Relaxed structures: amorphous Ge25In20Se55

A learned potential made each cell by melting and quenching, and DFT then relaxed it at 0 K.

A cell of the glass, with its volume free (Ge25In20Se55), relaxed in r2SCAN+rVV10:
100
Lattice="14.0863 0 0 0 14.0863 0 0 0 14.0863" pbc="T T T"
Se 4.88 9.697 0.126
Ge 5.575 2.13 0.51
In 9.125 2.7 0.638
Se 13.794 4.758 0.623
In 10.973 10.438 0.683
In 11.768 6.377 0.897
Se 5.686 13.827 0.856
Se 9.25 5.758 1.046
In 2.672 10.854 1.07
Se 3.158 2.61 1.194
Se 5.605 5.94 1.442
Se 12.676 12.085 1.629
Se 0.838 9.149 1.715
Ge 4.506 8.05 2.168
Se 9.475 13.747 2.238
Se 6.748 2.974 2.601
In 1.949 6.602 2.597
Se 11.367 3.062 2.691
Se 9.829 9.316 2.881
Ge 13.754 10.653 3.297
Se 3.911 11.899 3.265
Se 12.704 6.573 3.424
In 6.792 0.24 3.5
Se 6.445 8.709 3.479
In 4.233 3.187 3.68
Se 0.747 13.847 3.682
Ge 10.645 1.088 3.752
Ge 12 8.879 3.985
In 9.649 11.741 3.998
Se 1.697 3.689 4.548
Se 9.305 5.677 4.467
Ge 5.424 10.51 4.566
Ge 11.641 4.583 4.729
Ge 12.641 14.042 4.711
Ge 1.682 11.674 4.841
Se 4.421 0.86 5.153
Se 7.261 11.924 5.29
Se 9.17 1.287 5.632
Se 11.732 12.04 5.595
In 8.013 3.651 5.661
Se 5.463 4.477 5.812
In 3.545 7.397 5.764
In 1.738 1.245 5.889
Se 0.81 8.54 6.041
Se 11.13 8.808 6.261
Ge 9.537 6.985 6.482
Se 13.065 1.441 6.593
Se 4.39 10.055 6.613
Ge 2.349 4.759 6.703
Ge 5.041 2.343 7.039
Se 7.463 7.831 7.103
Se 1.929 12.829 7.256
In 13.185 7.252 7.597
Ge 6.845 10.949 7.767
Se 0.144 4.77 7.869
Se 10.926 5.781 7.993
Se 2.92 2.702 8.11
In 1.103 10.106 8.217
In 13.695 13.545 8.181
Se 8.049 4.034 8.332
Se 9.184 12.542 8.266
Se 5.434 12.985 8.527
Se 12.743 11.264 8.939
Se 3.692 6.891 8.953
Ge 6.538 2.288 9.101
Ge 7.531 14.065 9.141
Se 10.82 1.388 9.505
Ge 7.917 7.469 9.535
Se 9.928 9.04 9.78
In 1.331 6.038 9.935
In 10.264 3.895 9.976
Se 13.926 8.181 9.961
Se 2.872 10.674 10.188
Ge 4.118 8.698 10.429
Se 6.417 9.425 10.373
Se 0.289 0.119 10.687
In 9.305 11.536 10.802
In 5.275 11.975 11.108
Se 12.004 5.47 11.23
Ge 12.107 0.652 11.3
Ge 13.736 11.701 11.287
Se 1.261 3.726 11.369
Se 7.647 13.529 11.509
Se 3.636 1.388 11.813
Se 5.02 4.62 11.759
Ge 5.98 2.253 11.925
Se 8.561 3.886 11.983
In 9.932 8.249 12.247
Se 11.419 12.615 12.161
Ge 13.263 4.016 12.548
Ge 4.239 7.915 12.738
Ge 8.521 6.103 12.844
Ge 4.101 13.451 13.037
Ge 6.044 6.296 13.219
Se 12.278 1.954 13.261
In 2.937 4.4 13.392
Se 8.76 10.376 13.372
Se 2.204 6.933 13.473
Se 12.258 8.466 13.475
Se 1.905 12.901 13.831

A cell of the glass, with its volume free (Ge25In20Se55), relaxed in r2SCAN+rVV10:
100
Lattice="13.8876 0 0 0 13.8876 0 0 0 13.8876" pbc="T T T"
Se 7.291 2.591 0.395
Se 5.455 6.059 0.603
Se 11.26 1.683 0.867
Ge 1.792 12.125 0.898
Se 9.999 9.527 1.001
Se 6.113 10.477 0.956
Se 2.042 9.619 1.166
Se 9.547 5.721 1.321
Ge 4.765 0.408 1.71
Ge 7.399 6.812 1.891
Ge 6.728 12.63 1.852
Se 1.094 1.653 2.023
Se 13.384 12.102 2.057
Se 13.166 7.072 2.266
Ge 6.017 3.212 2.47
Ge 7.827 9.326 2.567
In 13.693 9.583 2.832
Ge 10.337 12.015 2.977
Se 3.173 12.735 3.039
Se 2.437 6.025 3.139
In 10.155 2.029 3.165
In 1.724 3.518 3.638
Se 7.61 1.656 3.716
In 13.646 0.309 3.829
Se 7.095 5.269 3.813
Ge 9.784 8.018 3.886
Se 7.944 12.033 3.852
Ge 11.767 6.482 4.07
Ge 11.587 3.996 4.214
Se 5.442 8.417 4.175
In 3.835 10.479 4.155
Se 11.28 10.028 4.469
Se 11.067 0.015 4.601
In 4.617 5.712 4.686
Se 1.423 9.64 5.014
Se 3.882 3.055 5.105
Se 13.575 3.066 5.323
In 1.448 7.059 5.389
Se 0.76 12.958 5.995
Se 8.887 7.466 6.119
Se 10.127 3.985 6.207
In 7.819 2.367 6.252
Se 12.884 6.666 6.277
In 6.762 9.254 6.392
Se 4.851 11.207 6.552
Se 5.511 0.881 6.914
Se 3.41 6.264 7.029
In 11.094 8.701 7.07
Se 8.727 11.012 7.101
Ge 12.334 12.43 7.077
Ge 11.488 2.199 7.349
Ge 2.786 3.728 7.319
Se 6.781 4.412 7.546
Ge 1.127 0.838 7.767
In 6.797 12.692 7.857
Se 9.167 0.804 8.012
In 2.17 10.477 7.989
Se 13.011 10.261 8.103
Ge 5.144 2.832 8.414
Se 6.313 8.272 8.849
Se 12.863 0.095 9.139
Se 11.813 3.897 9.134
Ge 9.179 4.783 9.194
Se 2.581 13.266 9.306
Ge 0.108 6.305 9.535
Se 10.487 7.874 9.536
In 8.448 9.786 9.565
Ge 4.677 10.12 9.551
Ge 8.635 2.36 9.81
Se 1.766 8.039 9.904
Se 1.39 4.095 10.183
Se 6.399 11.78 10.262
Se 6.228 1.937 10.495
In 12.023 9.829 10.618
Ge 0.657 13.24 10.682
Se 4.669 5.741 10.769
Se 10.005 11.449 10.988
In 12.872 2.776 11.24
Se 10.141 1.576 11.612
Se 8.516 5.175 11.618
Ge 3.429 1.306 11.873
Ge 2.769 4.866 11.946
Se 0.104 11.326 11.883
Ge 13.463 6.326 12.027
Se 7.864 8.414 12.075
Se 4.203 9.919 12.083
Se 0.62 1.01 12.398
In 6.148 4.068 12.409
In 1.671 9.038 12.401
In 5.389 7.696 12.484
Se 12.746 8.474 12.869
Se 12.431 4.487 13.22
In 8.391 10.736 13.185
Ge 10.048 7.436 13.34
Se 4.395 13.49 13.294
Se 1.657 6.353 13.408
Ge 10.621 13.553 13.421
Se 3.605 3.24 13.47
In 9.704 3.597 13.464
Se 8.133 13.28 13.728

A cell of the glass, with its volume free (Ge25In20Se55), relaxed in r2SCAN+rVV10:
100
Lattice="13.9814 0 0 0 13.9814 0 0 0 13.9814" pbc="T T T"
Se 11.584 5.644 0.185
Se 4.608 9.617 0.222
Ge 4.955 12.053 0.185
In 3.536 2.897 0.391
Ge 2.973 13.563 0.391
Ge 0.528 12.951 0.609
Se 0.99 3.744 0.695
Se 6.173 3.102 1.015
Ge 9.257 4.599 0.988
In 2.311 5.966 1.405
Se 6.873 12.73 1.396
Se 12.307 1.886 1.592
In 10.652 13.903 1.55
Se 1.207 10.828 1.746
In 12.839 9.64 1.967
Ge 12.346 6.912 2.123
Se 3.412 0.843 2.401
Se 10.815 11.465 2.402
In 6.126 0.947 2.595
Ge 0.123 0.716 2.806
Se 10.181 7.867 2.765
Ge 4.737 8.848 2.768
Se 2.268 8.024 2.936
Ge 0.862 3.219 3.175
Se 8.862 1.019 3.373
Se 3.076 4.297 3.546
Se 6.982 5.349 3.61
Ge 13.101 5.043 3.699
Se 4.386 11.058 3.709
In 9.377 5.955 4.289
Se 11.06 3.867 4.452
Se 13.349 9.84 4.792
Ge 5.678 6.911 4.879
In 11.674 11.815 4.864
Se 12.762 0.248 4.959
In 2.73 6.496 5.144
Ge 5.598 1.895 5.189
Ge 8.751 13.923 5.552
Se 0.023 5.965 5.697
Se 7.129 8.721 5.707
In 4.964 10.335 6.101
Se 9.419 11.747 6.121
Se 6.472 13.828 6.198
Se 1.492 2.671 6.281
Se 2.732 8.881 6.413
Se 2.737 13.162 6.43
Ge 3.514 1.489 6.538
In 12.537 8.097 6.564
Se 6.853 3.469 6.679
Se 10.127 6.881 6.718
Se 10.073 1.347 6.964
In 0.419 0.403 7.061
In 10.95 4.423 7.102
Ge 5.705 5.649 7.065
Se 3.396 5.183 7.577
Ge 7.173 8.77 8.285
Se 11.567 9.928 8.388
Se 12.928 3.55 8.538
Se 5.539 11.063 8.534
In 2.613 7.556 8.601
Se 0.891 10.706 8.578
Se 13.969 7.275 8.773
Se 4.062 1.671 8.913
In 3.856 12.992 8.99
In 6.732 2.369 9.097
Se 6.695 6.504 9.076
Ge 10.358 13.977 9.077
Se 9.306 3.857 9.237
Ge 9.565 8.844 9.289
Se 13.896 0.281 9.639
Se 7.878 0.151 9.803
Ge 11.201 2.364 9.885
Ge 13.395 9.391 10.083
Ge 1.474 12.454 10.056
Se 9.002 10.947 10.483
Ge 13.306 5.186 10.656
Se 1.75 4.428 10.877
Se 10.297 7.177 10.943
Se 3.623 8.136 10.892
Se 6.029 3.813 11.216
In 8.41 5.219 11.403
Ge 7.024 9.882 11.738
Se 5.633 12.146 11.839
Se 12.129 3.221 11.903
Ge 2.581 6.298 11.99
Se 0.737 11.624 12.218
Ge 7.676 13.685 12.332
Se 3.48 1.053 12.538
In 13.647 1.073 12.763
Ge 6.907 2.166 12.849
In 10.311 11.239 12.789
Se 10.812 13.743 12.898
Se 9.213 2.991 13.002
Se 0.83 7.34 13.271
Se 12.106 9.446 13.324
In 2.051 9.67 13.436
Se 4.219 5.609 13.605
In 9.948 7.839 13.622
Se 7.787 6.29 13.788
Se 8.276 10.021 13.936

A cell of the glass, with its volume free (Ge25In20Se55), relaxed in r2SCAN+rVV10:
100
Lattice="13.8467 0 0 0 13.8467 0 0 0 13.8467" pbc="T T T"
Ge 4.273 8.443 0.1
Ge 7.273 4.234 0.178
Se 11.769 8.328 0.274
Se 2.206 0.29 0.521
Ge 8.044 1.92 0.719
Se 10.399 1.869 0.708
Ge 12.528 12.936 0.731
Ge 3.846 2.191 1.022
Se 8.107 9.092 1.093
In 3.669 12.126 1.135
In 0.417 9.111 1.184
In 1.458 5.037 1.588
Se 5.619 5.087 1.644
Ge 10.384 9.938 1.749
Se 6.179 12.315 1.869
Se 13.312 3.249 2.115
Ge 4.688 9.079 2.475
Se 2.625 10.332 2.731
Ge 11.62 6.054 2.869
Se 0.178 7.101 3.027
Ge 7.77 1.305 3.066
Ge 6.971 10.153 3.094
Se 13.149 10.846 3.453
Se 11.107 0.271 3.591
Se 2.782 3.92 3.58
Ge 0.976 2.4 3.74
Se 8.858 3.396 3.689
Ge 8.878 12.942 3.657
Se 1.414 0.075 3.751
Se 5.531 1.782 3.805
Se 3.858 7.208 3.797
Se 10.439 8.144 3.761
In 6.467 4.528 4.138
Se 7.273 7.156 4.721
In 11.248 2.6 4.943
In 1.623 8.114 5.044
Ge 12.396 12.57 5.063
Se 11.744 5.224 5.239
Ge 12.273 9.27 5.191
Ge 5.17 7.702 5.889
Se 5.116 10.111 5.895
Se 7.722 12.87 5.949
Se 0.071 2.458 5.952
Se 10.756 11.066 6.016
In 9.61 6.729 6.062
Ge 0.634 13.801 6.139
In 5.766 0.799 6.199
Se 5.023 4.311 6.411
Se 1.243 10.146 6.708
Se 1.665 6.205 6.874
Se 3.508 13.662 7.017
Se 8.732 4.457 7.211
Se 11.06 1.283 7.336
Ge 7.398 10.06 7.4
Ge 4.104 6.309 7.782
In 8.734 0.361 7.994
Se 10.715 7.979 8.039
In 3.661 10.795 8.137
Se 6.564 1.794 8.528
Ge 6.573 4.368 8.457
In 1.048 8.206 8.513
In 10.653 3.501 8.714
Se 12.781 5 8.715
Se 6.902 7.929 8.757
In 3.137 1.515 8.994
Ge 9.759 10.624 9.064
Se 6.085 11.445 9.132
Se 0.54 1.2 9.514
Se 2.976 4.117 9.688
Ge 9.134 6.983 9.719
Se 3.418 8.524 9.674
Se 12.064 11.434 9.726
Se 1.691 11.71 9.883
Se 8.738 12.809 10.174
In 0.432 3.612 10.453
Ge 11.828 6.318 10.647
Se 9.8 2.383 10.833
Se 13.614 8.026 10.794
Se 4.211 0.19 11.011
In 6.658 9.583 11.026
Se 9.432 9.08 11.149
In 11.04 13.543 11.171
Ge 1.996 9.8 11.45
In 1.545 13.658 11.728
Se 6.015 3.816 11.888
Ge 3.821 5.172 11.938
In 11.944 10.061 12.048
Se 13.041 4.861 12.466
Se 5.878 7.479 12.521
Se 12.99 0.673 12.642
Ge 5.143 1.626 12.713
Se 7.297 0.536 12.765
Se 4.093 10.617 12.816
In 10.65 3.798 12.87
Se 2.386 3.542 13.342
In 7.415 11.314 13.345
Se 0.254 11.21 13.357
Se 10.395 11.991 13.403
Se 9.008 5.728 13.502
Se 2.076 7.336 13.732

A cell of the glass, with its volume free (Ge25In20Se55), relaxed in r2SCAN+rVV10:
100
Lattice="14.0302 0 0 0 14.0302 0 0 0 14.0302" pbc="T T T"
Se 8.952 8.004 0.086
In 10.376 5.787 0.336
Se 0.344 1.147 0.508
Ge 8.368 2.654 0.54
Se 4.479 7.919 0.464
In 6.003 0.042 0.63
Se 12.804 4.621 0.758
Se 6.663 11.487 0.766
Ge 3.503 11.121 0.883
Se 0.913 11.001 1.12
Se 10.534 1.541 1.219
Ge 8.944 12.031 1.606
Se 3.55 13.58 1.699
Se 5.604 4.531 1.821
Ge 9.354 9.496 2.047
In 0.438 13.266 2.439
Se 7.332 1.284 2.536
In 3.683 6.386 2.51
Se 1.028 7.054 2.565
Se 9.335 5.028 2.717
Se 11.957 12.684 2.709
In 11.541 3.676 2.887
Se 11.553 8.892 2.865
Ge 5.164 2.401 3.3
In 1.352 9.574 3.281
Se 3.89 10.049 3.4
Se 7.95 8.48 3.695
Ge 4.039 12.529 3.912
Se 13.024 1.846 4.048
Se 2.498 4.115 4.046
Se 8.999 12.221 4.261
Ge 9.868 7.087 4.408
In 10.881 0.133 4.68
In 11.682 10.849 4.703
Se 1.829 13.433 4.699
Ge 1.08 6.021 4.775
Se 12.738 5.38 4.928
Se 4.612 7.062 4.854
Se 6.2 3.56 5.271
Se 0.102 9.825 5.549
Ge 4.218 4.838 5.648
Se 9.4 2.046 5.655
Se 5.656 13.781 5.728
Ge 13.058 3.247 5.981
In 7.831 11.811 6.51
Se 12.306 12.898 6.51
Se 8.497 6.572 6.745
Se 5.848 10.109 6.837
In 1.774 11.607 6.769
Ge 1.619 7.453 6.87
Se 10.05 10.119 6.966
Se 1.064 2.907 7.067
Ge 10.958 2.983 7.219
Ge 4.488 12.222 7.297
In 6.803 1.531 7.398
Ge 3.221 5.689 7.782
Ge 10.285 7.827 8.065
Se 13.78 6.554 8.21
In 9.575 4.862 8.444
Ge 10.914 12.042 8.447
In 0.128 1.02 8.568
Se 8.037 13.369 8.613
Se 2.436 9.487 8.744
Se 5.409 6.524 8.762
Se 11.532 1.416 8.979
Se 1.049 12.743 8.975
Se 7.485 3.408 9.119
In 6.374 9.031 9.181
Se 4.788 1.05 9.415
Ge 5.719 12.822 9.488
Se 2.834 4.373 9.785
In 0.184 8.373 9.926
Se 12.373 10.365 9.907
Se 8.632 7.899 9.953
Ge 11.028 5.144 10.716
Ge 4.303 5.91 10.807
Se 0.918 1.901 10.976
In 12.536 2.984 11.055
In 3.001 10.422 11.087
In 6.268 2.234 11.239
Se 8.749 11.198 11.277
Se 5.463 9.48 11.592
Se 12.062 7.043 11.731
Se 11.335 13.743 11.721
Ge 12.88 11.885 11.791
In 10.197 8.981 11.926
Ge 6.441 11.813 11.996
Se 6.052 4.913 12.178
In 0.804 13.672 12.339
Se 9.435 4.377 12.38
Se 1.376 8.588 12.373
Se 3.185 12.623 12.4
Se 7.88 0.771 12.76
Ge 3.165 7.012 12.785
Ge 9.913 12.371 13.138
Se 4.287 1.793 13.209
Se 11.79 10.562 13.505
Se 2.291 4.914 13.565
Ge 12.269 2.351 13.745
Ge 4.502 4.027 13.823

A cell of the glass, with its volume free (Ge25In20Se55), relaxed in r2SCAN+rVV10:
100
Lattice="13.9463 0 0 0 13.9463 0 0 0 13.9463" pbc="T T T"
Ge 7.24 6.008 0.055
Se 4.697 1.818 0.4
Se 11.653 9.371 0.435
Se 9.578 12.251 0.412
In 3.642 7.482 0.608
Ge 2.41 1.288 0.75
Ge 0.401 2.953 0.694
Se 7.943 1.972 0.753
Se 5.786 12.021 0.759
Se 12.555 1.128 0.941
Ge 10.644 3.106 1.019
Se 0.94 7.707 0.976
Se 3.015 4.912 1.405
Se 0.247 11.634 1.488
Se 11.358 5.475 1.961
In 7.112 8.88 2.266
Se 6.957 5.334 2.359
Ge 12.324 10.636 2.431
In 5.167 3.334 2.462
Ge 9.141 12.598 2.683
Se 2.51 13.775 2.724
Ge 8.393 1.051 2.865
Se 4.653 8.155 2.974
In 5.077 13.031 3.14
Se 0.241 3.213 3.205
Ge 1.163 8.579 3.242
Ge 3.13 10.267 3.277
Se 10.199 2.503 3.477
Ge 1.988 4.82 3.482
Se 9.286 8.036 3.552
Se 7.365 11.204 3.603
Se 11.048 12.006 3.92
In 9.49 5.258 3.956
Se 12.849 8.938 3.959
Se 6.385 1.305 4.115
In 1.96 1.476 4.668
Se 1.234 6.631 4.748
Se 3.64 3.614 4.803
Se 13.617 0.416 5.507
In 8.429 9.366 5.625
Se 7.538 4.738 5.701
Se 2.929 10.462 5.71
Ge 4.439 12.32 5.727
Se 11.719 4.881 5.904
Se 6.058 8.306 6.246
In 12.034 2.307 6.36
Se 9.848 0.938 6.675
In 3.713 6.215 6.714
Se 3.245 0.237 6.756
Se 8.329 11.58 7.09
Se 9.82 7.89 7.326
In 8.427 2.951 7.428
Se 13.771 8.303 7.399
Ge 1.008 13.058 7.377
Se 11.688 11.39 7.611
Ge 5.984 11.84 7.724
In 7.511 6.52 7.905
Se 1.231 4.84 8.138
Ge 5.542 9.459 8.315
Se 6.236 1.815 8.355
Ge 11.465 5.239 8.36
Se 3.355 8.514 8.709
Se 5.385 5.128 8.918
In 9.75 9.969 8.917
Ge 11.592 13.548 8.86
Se 0.597 0.938 8.969
Se 11.933 2.935 9.038
Ge 13.657 6.575 8.975
Ge 13.421 10.147 9.019
Se 9.177 4.833 9.206
Ge 6.852 13.653 9.277
Ge 9.271 13.378 9.88
Se 6.955 8.43 9.972
Se 3.298 11.83 9.997
Ge 1.544 3.965 10.387
Se 11.704 8.92 10.518
In 2.409 0.263 10.604
In 4.638 7.038 10.603
In 1.695 9.657 10.812
Se 3.387 2.649 11.038
In 6.422 3.23 11.012
Ge 13.2 3.137 11.134
Se 8.763 11.262 11.096
Se 12.762 12.674 11.248
Ge 13.898 7.205 11.458
Se 5.809 13.867 11.488
Se 9.396 1.167 11.583
Se 2.113 5.927 11.658
Se 12.207 5.24 11.881
In 11.148 10.894 12.231
In 11.979 0.985 12.337
Se 3.972 9.23 12.579
In 4.166 11.938 12.607
Se 8.873 4.813 12.845
Se 5.119 5.705 12.973
Se 1.954 13.399 13.131
In 7.627 13.689 13.387
Ge 10.617 6.421 13.618
Ge 0.195 9.821 13.71
Se 7.887 8.288 13.821
